Relaxed structures: P4/mbm Mo3B2(201) on Fm-3m PbS(110)

1 cell of Mo3B2(201) on 2 of PbS(110), with [010] along [001]; the film is strained by −1.1% and −3.3% in the plane and +1.4% along its normal. The learned potential PET-MAD placed the film on the substrate, for up to three pairs of terminations. DFT then relaxed up to 6 Å on each side of the interface, with the rest of the substrate held and the rest of the film rigid, and the same atoms of each slab alone.

The interface (24 B, 36 Mo, 22 Pb and 22 S atoms), relaxed in r2SCAN+rVV10:
104
Lattice="0 5.9444 0 -8.4066 0 0 0 0 50.4" pbc="T T F"
Pb -8.405 0.223 7.668
Pb -4.202 0.223 7.668
S -4.206 2.885 7.743
S -0.003 2.885 7.743
S -6.305 0.034 9.518
S -2.101 0.034 9.518
Pb -6.307 3.016 9.586
Pb -2.104 3.016 9.586
Pb -4.205 0.081 11.888
Pb -0.002 0.081 11.888
S -8.404 2.871 11.916
S -4.201 2.871 11.916
S -6.305 0 13.911
S -2.102 0 13.911
Pb -6.305 2.972 13.911
Pb -2.102 2.972 13.911
Pb -4.203 0 16.013
Pb 0 0 16.013
S -4.203 2.972 16.013
S 0 2.972 16.013
S -6.305 0 18.115
S -2.102 0 18.115
Pb -6.305 2.972 18.115
Pb -2.102 2.972 18.115
Pb -4.203 0 20.216
Pb 0 0 20.216
S -4.203 2.972 20.216
S 0 2.972 20.216
S -6.305 0 22.318
S -2.102 0 22.318
Pb -6.305 2.972 22.318
Pb -2.102 2.972 22.318
Pb -8.376 0.03 24.559
S -8.351 2.978 24.59
S -4.148 2.969 24.587
Pb -4.174 5.917 24.558
S -6.334 0.043 26.469
Pb -6.133 2.719 26.499
Pb -1.931 3.23 26.5
S -2.131 5.904 26.468
Pb -3.796 1.571 28.803
Pb -8.001 4.362 28.805
S -0.431 1 29.473
S -4.635 4.933 29.472
B -5.732 2.139 30.93
B -1.528 3.794 30.93
Mo -7.962 2.544 31.12
Mo -3.759 3.388 31.12
Mo -1.964 1.495 31.261
Mo -6.167 4.438 31.261
Mo -4.326 0.448 31.627
Mo -0.122 5.485 31.627
B -6.581 0.816 31.692
B -2.378 5.117 31.692
B -3.48 2.119 33.063
B -7.683 3.814 33.063
Mo -5.734 2.526 33.185
Mo -1.53 3.407 33.185
Mo -8.124 1.481 33.513
Mo -3.921 4.452 33.513
Mo -2.133 0.457 33.815
Mo -6.336 5.476 33.814
B -4.401 0.813 33.992
B -0.197 5.121 33.992
B -1.278 2.136 35.219
B -5.481 3.797 35.219
Mo -3.545 2.516 35.367
Mo -7.748 3.418 35.365
Mo -5.942 1.48 35.719
Mo -1.739 4.452 35.719
Mo -8.343 0.455 36.05
Mo -4.138 5.48 36.05
B -2.188 0.813 36.201
B -6.391 5.119 36.201
B -7.491 2.148 37.413
B -3.291 3.785 37.414
Mo -1.335 2.505 37.563
Mo -5.544 3.425 37.564
Mo -3.733 1.48 37.895
Mo -7.938 4.45 37.896
Mo -6.133 0.459 38.237
Mo -1.929 5.474 38.235
B -8.392 0.824 38.399
B -4.191 5.106 38.398
B -5.277 2.149 39.62
B -1.076 3.782 39.62
Mo -7.535 2.515 39.771
Mo -3.332 3.417 39.767
Mo -1.532 1.477 40.133
Mo -5.737 4.453 40.134
Mo -3.905 0.43 40.384
Mo -8.109 5.501 40.385
B -6.182 0.832 40.556
B -1.98 5.097 40.555
Mo -5.31 2.442 41.889
Mo -1.109 3.489 41.888
B -3.05 2.157 42.066
B -7.253 3.778 42.061
Mo -7.754 1.454 42.268
Mo -3.551 4.476 42.268
Mo -1.684 0.342 42.45
Mo -5.887 5.59 42.45
B -3.925 0.779 42.707
B -8.129 5.15 42.706

The strained slab of P4/mbm Mo3B2(201) alone (24 B and 36 Mo atoms), relaxed in r2SCAN+rVV10:
60
Lattice="0 5.9444 0 -8.4066 0 0 0 0 25.6" pbc="T T F"
B -5.728 2.163 6.897
B -1.525 3.769 6.897
Mo -7.967 2.635 7.162
Mo -3.763 3.297 7.162
Mo -1.883 1.485 7.291
Mo -6.086 4.447 7.291
B -6.615 0.803 7.475
B -2.412 5.129 7.474
Mo -4.336 0.496 7.697
Mo -0.133 5.436 7.697
B -3.469 2.124 9.051
B -7.672 3.808 9.05
Mo -5.744 2.554 9.236
Mo -1.541 3.378 9.236
Mo -8.102 1.481 9.476
Mo -3.898 4.451 9.476
Mo -2.131 0.455 9.831
Mo -6.335 5.477 9.83
B -4.392 0.817 9.979
B -0.188 5.115 9.979
B -1.26 2.134 11.206
B -5.463 3.798 11.207
Mo -3.529 2.51 11.382
Mo -7.733 3.422 11.381
Mo -5.923 1.478 11.71
Mo -1.719 4.453 11.711
Mo -8.32 0.455 12.045
Mo -4.115 5.479 12.045
B -2.164 0.812 12.196
B -6.368 5.118 12.195
B -7.468 2.147 13.407
B -3.267 3.785 13.409
Mo -1.312 2.505 13.558
Mo -5.521 3.424 13.558
Mo -3.709 1.479 13.889
Mo -7.915 4.45 13.89
Mo -6.11 0.459 14.232
Mo -1.906 5.474 14.23
B -8.368 0.823 14.393
B -4.167 5.106 14.393
B -5.254 2.148 15.615
B -1.053 3.781 15.614
Mo -7.511 2.515 15.765
Mo -3.308 3.417 15.761
Mo -1.509 1.477 16.127
Mo -5.713 4.452 16.129
Mo -3.881 0.429 16.378
Mo -8.086 5.5 16.38
B -1.957 5.097 16.55
B -6.159 0.832 16.551
Mo -5.287 2.441 17.884
Mo -1.086 3.488 17.883
B -3.027 2.156 18.061
B -7.23 3.777 18.055
Mo -7.731 1.454 18.262
Mo -3.528 4.476 18.263
Mo -1.661 0.341 18.444
Mo -5.864 5.589 18.444
B -3.901 0.779 18.701
B -8.106 5.149 18.701
